Relaxed crystal structures

Fe2NiH (I4/mmm), relaxed in r2SCAN:
{"group": "I4/mmm", "cell": {"a": 2.483, "c": 11.859}, "sites": [["Ni", "2a", 0, 0, 0], ["H", "2b", 0, 0, 0.5], ["Fe", "4e", 0, 0, 0.3318]]}

Fe2NiH (Immm), relaxed in r2SCAN:
{"group": "Immm", "cell": {"a": 2.59, "b": 8.396, "c": 3.38}, "sites": [["Ni", "2a", 0, 0, 0], ["H", "2c", 0.5, 0.5, 0], ["Fe", "4g", 0, 0.3289, 0]]}

Fe2NiH (I4mm), relaxed in r2SCAN:
{"group": "I4mm", "cell": {"a": 2.541, "c": 11.195}, "sites": [["Fe", "2a", 0, 0, 0], ["Fe", "2a", 0, 0, 0.3181], ["Ni", "2a", 0, 0, 0.6561], ["H", "2a", 0, 0, 0.8268]]}

Fe2CoBe (F-43m), relaxed in r2SCAN:
{"group": "F-43m", "cell": {"a": 5.502}, "sites": [["Be", "4a", 0, 0, 0], ["Fe", "4b", 0.5, 0.5, 0.5], ["Fe", "4c", 0.25, 0.25, 0.25], ["Co", "4d", 0.75, 0.75, 0.75]]}

Fe2NiH (P-3m1), relaxed in r2SCAN:
{"group": "P-3m1", "cell": {"a": 2.558, "c": 6.385}, "sites": [["Ni", "1a", 0, 0, 0], ["H", "1b", 0, 0, 0.5], ["Fe", "2d", "1/3", "2/3", 0.3174]]}
